Relaxed structures from a DFT study of CCCHO adsorbed on Cu(111)

They can include metastable forms and reference structures, such as a clean host or a free molecule. Learned potentials proposed many of the starting structures, and made any amorphous part.

A slab (C3Cu64HO), relaxed in rev-vdW-DF2 with the first 32 atoms held:
69
Lattice="10.2041 0 0 -5.102 8.837 0 0 0 22.5" pbc="T T F"
Cu 1.276 0.736 6
Cu 3.826 0.736 6
Cu 6.378 0.736 6
Cu 8.929 0.736 6
Cu 0 2.946 6
Cu 2.551 2.946 6
Cu 5.102 2.946 6
Cu 7.653 2.946 6
Cu -1.276 5.155 6
Cu 1.275 5.155 6
Cu 3.826 5.155 6
Cu 6.378 5.155 6
Cu -2.551 7.364 6
Cu 0 7.364 6
Cu 2.551 7.364 6
Cu 5.102 7.364 6
Cu 0 0 8.083
Cu 2.551 0 8.083
Cu 5.102 0 8.083
Cu 7.653 0 8.083
Cu -1.276 2.209 8.083
Cu 1.275 2.209 8.083
Cu 3.826 2.209 8.083
Cu 6.378 2.209 8.083
Cu -2.551 4.418 8.083
Cu 0 4.418 8.083
Cu 2.551 4.418 8.083
Cu 5.102 4.418 8.083
Cu -3.827 6.628 8.083
Cu -1.276 6.628 8.083
Cu 1.276 6.628 8.083
Cu 3.826 6.628 8.083
Cu 5.073 1.49 10.147
Cu 7.624 1.491 10.144
Cu 6.356 3.706 10.137
Cu 5.066 5.914 10.13
Cu -3.865 8.12 10.13
Cu -1.307 8.108 10.137
Cu 1.246 8.117 10.144
Cu 3.794 8.119 10.135
Cu -0.033 1.513 10.166
Cu 2.521 1.504 10.172
Cu -1.295 3.705 10.152
Cu 1.26 3.691 10.189
Cu 3.784 3.692 10.172
Cu -2.564 5.899 10.169
Cu -0.03 5.896 10.153
Cu 2.499 5.899 10.166
Cu 1.228 0.74 12.185
Cu 3.815 0.723 12.191
Cu 8.881 0.745 12.202
Cu 6.35 0.752 12.21
Cu -0.063 2.928 12.248
Cu 5.108 2.962 12.191
Cu 7.596 2.955 12.188
Cu 1.259 5.218 12.249
Cu 3.799 5.194 12.185
Cu 6.302 5.187 12.194
Cu -2.616 7.413 12.194
Cu -0.037 7.409 12.188
Cu 2.519 7.4 12.202
Cu 5.054 7.392 12.207
Cu 2.597 2.919 12.313
Cu -1.405 5.229 12.284
C -0.251 4.563 13.609
C 0.674 4.032 14.303
O 2.683 2.869 14.393
C 1.72 3.425 14.998
H 1.713 3.426 16.101

A slab (C3Cu64HO), relaxed in rev-vdW-DF2 with the first 32 atoms held:
69
Lattice="10.2041 0 0 -5.102 8.837 0 0 0 22.5" pbc="T T F"
Cu 1.276 0.736 6
Cu 3.826 0.736 6
Cu 6.378 0.736 6
Cu 8.929 0.736 6
Cu 0 2.946 6
Cu 2.551 2.946 6
Cu 5.102 2.946 6
Cu 7.653 2.946 6
Cu -1.276 5.155 6
Cu 1.275 5.155 6
Cu 3.826 5.155 6
Cu 6.378 5.155 6
Cu -2.551 7.364 6
Cu 0 7.364 6
Cu 2.551 7.364 6
Cu 5.102 7.364 6
Cu 0 0 8.083
Cu 2.551 0 8.083
Cu 5.102 0 8.083
Cu 7.653 0 8.083
Cu -1.276 2.209 8.083
Cu 1.275 2.209 8.083
Cu 3.826 2.209 8.083
Cu 6.378 2.209 8.083
Cu -2.551 4.418 8.083
Cu 0 4.418 8.083
Cu 2.551 4.418 8.083
Cu 5.102 4.418 8.083
Cu -3.827 6.628 8.083
Cu -1.276 6.628 8.083
Cu 1.276 6.628 8.083
Cu 3.826 6.628 8.083
Cu -0.031 1.491 10.142
Cu 2.518 1.49 10.145
Cu 1.242 3.704 10.133
Cu 6.345 3.7 10.145
Cu 2.524 5.911 10.135
Cu -3.857 8.119 10.142
Cu -1.306 8.112 10.134
Cu 1.247 8.124 10.134
Cu 3.795 8.118 10.136
Cu 5.065 1.504 10.166
Cu 7.619 1.506 10.158
Cu -1.32 3.718 10.192
Cu 3.809 3.691 10.162
Cu -2.573 5.894 10.195
Cu -0.045 5.904 10.168
Cu 5.085 5.9 10.155
Cu 3.76 0.744 12.195
Cu 6.337 0.729 12.199
Cu 8.898 0.749 12.203
Cu 1.229 0.754 12.217
Cu -0.02 2.95 12.185
Cu 7.624 2.93 12.238
Cu 2.488 2.957 12.196
Cu 1.273 5.176 12.185
Cu 3.764 5.197 12.199
Cu 6.313 5.213 12.239
Cu -2.597 7.413 12.188
Cu -0.023 7.42 12.183
Cu 2.517 7.393 12.2
Cu 5.057 7.4 12.2
Cu 4.997 2.925 12.288
Cu -1.245 5.22 12.32
C 6.145 3.615 13.618
C 7.034 4.112 14.375
O -1.152 5.254 14.404
C -2.098 4.707 15.04
H -2.065 4.702 16.143

A slab (C3Cu64HO), relaxed in rev-vdW-DF2 with the first 32 atoms held:
69
Lattice="10.2041 0 0 -5.102 8.837 0 0 0 22.5" pbc="T T F"
Cu 1.276 0.736 6
Cu 3.826 0.736 6
Cu 6.378 0.736 6
Cu 8.929 0.736 6
Cu 0 2.946 6
Cu 2.551 2.946 6
Cu 5.102 2.946 6
Cu 7.653 2.946 6
Cu -1.276 5.155 6
Cu 1.275 5.155 6
Cu 3.826 5.155 6
Cu 6.378 5.155 6
Cu -2.551 7.364 6
Cu 0 7.364 6
Cu 2.551 7.364 6
Cu 5.102 7.364 6
Cu 0 0 8.083
Cu 2.551 0 8.083
Cu 5.102 0 8.083
Cu 7.653 0 8.083
Cu -1.276 2.209 8.083
Cu 1.275 2.209 8.083
Cu 3.826 2.209 8.083
Cu 6.378 2.209 8.083
Cu -2.551 4.418 8.083
Cu 0 4.418 8.083
Cu 2.551 4.418 8.083
Cu 5.102 4.418 8.083
Cu -3.827 6.628 8.083
Cu -1.276 6.628 8.083
Cu 1.276 6.628 8.083
Cu 3.826 6.628 8.083
Cu -0.038 1.497 10.14
Cu 1.244 3.684 10.133
Cu 3.796 3.7 10.143
Cu 2.519 5.913 10.139
Cu 5.077 5.913 10.146
Cu -3.862 8.124 10.129
Cu -1.302 8.123 10.138
Cu 1.245 8.127 10.141
Cu 3.797 8.128 10.139
Cu 2.543 1.478 10.172
Cu 5.077 1.484 10.164
Cu 7.594 1.483 10.188
Cu -1.302 3.722 10.185
Cu 6.349 3.696 10.151
Cu -2.558 5.89 10.182
Cu -0.045 5.897 10.165
Cu -0.025 7.311 12.132
Cu -2.643 7.401 12.141
Cu 1.231 0.767 12.203
Cu 8.893 0.766 12.212
Cu -0.03 2.956 12.21
Cu 2.518 2.966 12.21
Cu 5.062 3.018 12.196
Cu 7.611 2.975 12.199
Cu 1.274 5.135 12.168
Cu 3.79 5.188 12.21
Cu 6.323 5.185 12.208
Cu 2.546 7.385 12.179
Cu 5.058 7.399 12.209
Cu 3.793 0.788 12.289
Cu 6.354 0.799 12.359
Cu -1.32 5.165 12.4
C 0.07 8.735 13.607
C -0.35 7.712 14.255
O -1.269 5.563 14.43
C -0.877 6.641 14.975
H -0.964 6.731 16.072

A slab (C3Cu64HO), relaxed in rev-vdW-DF2 with the first 32 atoms held:
69
Lattice="10.2041 0 0 -5.102 8.837 0 0 0 22.5" pbc="T T F"
Cu 1.276 0.736 6
Cu 3.826 0.736 6
Cu 6.378 0.736 6
Cu 8.929 0.736 6
Cu 0 2.946 6
Cu 2.551 2.946 6
Cu 5.102 2.946 6
Cu 7.653 2.946 6
Cu -1.276 5.155 6
Cu 1.275 5.155 6
Cu 3.826 5.155 6
Cu 6.378 5.155 6
Cu -2.551 7.364 6
Cu 0 7.364 6
Cu 2.551 7.364 6
Cu 5.102 7.364 6
Cu 0 0 8.083
Cu 2.551 0 8.083
Cu 5.102 0 8.083
Cu 7.653 0 8.083
Cu -1.276 2.209 8.083
Cu 1.275 2.209 8.083
Cu 3.826 2.209 8.083
Cu 6.378 2.209 8.083
Cu -2.551 4.418 8.083
Cu 0 4.418 8.083
Cu 2.551 4.418 8.083
Cu 5.102 4.418 8.083
Cu -3.827 6.628 8.083
Cu -1.276 6.628 8.083
Cu 1.276 6.628 8.083
Cu 3.826 6.628 8.083
Cu -0.017 1.498 10.133
Cu 2.521 1.483 10.139
Cu 5.068 1.485 10.139
Cu 7.623 1.489 10.142
Cu -1.304 3.699 10.145
Cu 3.795 3.69 10.131
Cu 6.344 3.701 10.148
Cu -2.577 5.914 10.147
Cu 2.513 5.91 10.136
Cu 1.24 8.114 10.14
Cu 1.243 3.725 10.174
Cu -0.028 5.916 10.158
Cu 5.073 5.936 10.174
Cu -3.876 8.113 10.188
Cu -1.281 8.101 10.186
Cu 3.812 8.118 10.164
Cu 3.803 5.123 12.137
Cu 2.571 7.446 12.131
Cu 1.246 0.777 12.205
Cu 3.783 0.76 12.214
Cu 6.326 0.79 12.178
Cu 8.91 0.815 12.17
Cu -0.041 2.976 12.208
Cu 2.509 2.963 12.205
Cu 5.058 2.958 12.21
Cu 7.606 2.965 12.215
Cu -1.354 5.15 12.192
Cu 6.343 5.16 12.205
Cu -2.587 7.381 12.206
Cu 1.205 5.168 12.284
Cu -0.068 7.383 12.353
Cu 5.079 7.388 12.389
C 1.297 6.784 13.606
C 2.399 6.965 14.238
O 4.726 7.214 14.418
C 3.591 7.028 14.959
H 3.555 6.903 16.055

A slab (C3Cu64HO), relaxed in rev-vdW-DF2 with the first 32 atoms held:
69
Lattice="10.2041 0 0 -5.102 8.837 0 0 0 22.5" pbc="T T F"
Cu 1.276 0.736 6
Cu 3.826 0.736 6
Cu 6.378 0.736 6
Cu 8.929 0.736 6
Cu 0 2.946 6
Cu 2.551 2.946 6
Cu 5.102 2.946 6
Cu 7.653 2.946 6
Cu -1.276 5.155 6
Cu 1.275 5.155 6
Cu 3.826 5.155 6
Cu 6.378 5.155 6
Cu -2.551 7.364 6
Cu 0 7.364 6
Cu 2.551 7.364 6
Cu 5.102 7.364 6
Cu 0 0 8.083
Cu 2.551 0 8.083
Cu 5.102 0 8.083
Cu 7.653 0 8.083
Cu -1.276 2.209 8.083
Cu 1.275 2.209 8.083
Cu 3.826 2.209 8.083
Cu 6.378 2.209 8.083
Cu -2.551 4.418 8.083
Cu 0 4.418 8.083
Cu 2.551 4.418 8.083
Cu 5.102 4.418 8.083
Cu -3.827 6.628 8.083
Cu -1.276 6.628 8.083
Cu 1.276 6.628 8.083
Cu 3.826 6.628 8.083
Cu 2.522 1.492 10.149
Cu 7.626 1.488 10.132
Cu 6.348 3.701 10.135
Cu -0.028 5.915 10.13
Cu 2.52 5.902 10.138
Cu -3.859 8.124 10.146
Cu -1.308 8.122 10.142
Cu 1.242 8.12 10.138
Cu 3.798 8.107 10.133
Cu -0.027 1.517 10.19
Cu 5.072 1.518 10.177
Cu -1.291 3.695 10.157
Cu 1.226 3.693 10.186
Cu 3.816 3.693 10.175
Cu -2.603 5.9 10.156
Cu 5.08 5.894 10.163
Cu 7.666 2.911 12.128
Cu -1.292 5.234 12.144
Cu 1.255 0.744 12.213
Cu 6.328 0.725 12.185
Cu 8.907 0.703 12.175
Cu 3.786 0.763 12.209
Cu 2.524 2.964 12.203
Cu 1.236 5.197 12.2
Cu 3.748 5.204 12.204
Cu -2.591 7.395 12.205
Cu -0.043 7.399 12.208
Cu 2.505 7.388 12.205
Cu 5.068 7.38 12.205
Cu 6.316 5.194 12.29
Cu -0.023 2.966 12.391
Cu 5.051 2.976 12.356
C 6.417 3.595 13.613
C 7.512 3.387 14.247
O -0.373 3.071 14.421
C -1.503 3.277 14.966
H -1.536 3.374 16.065
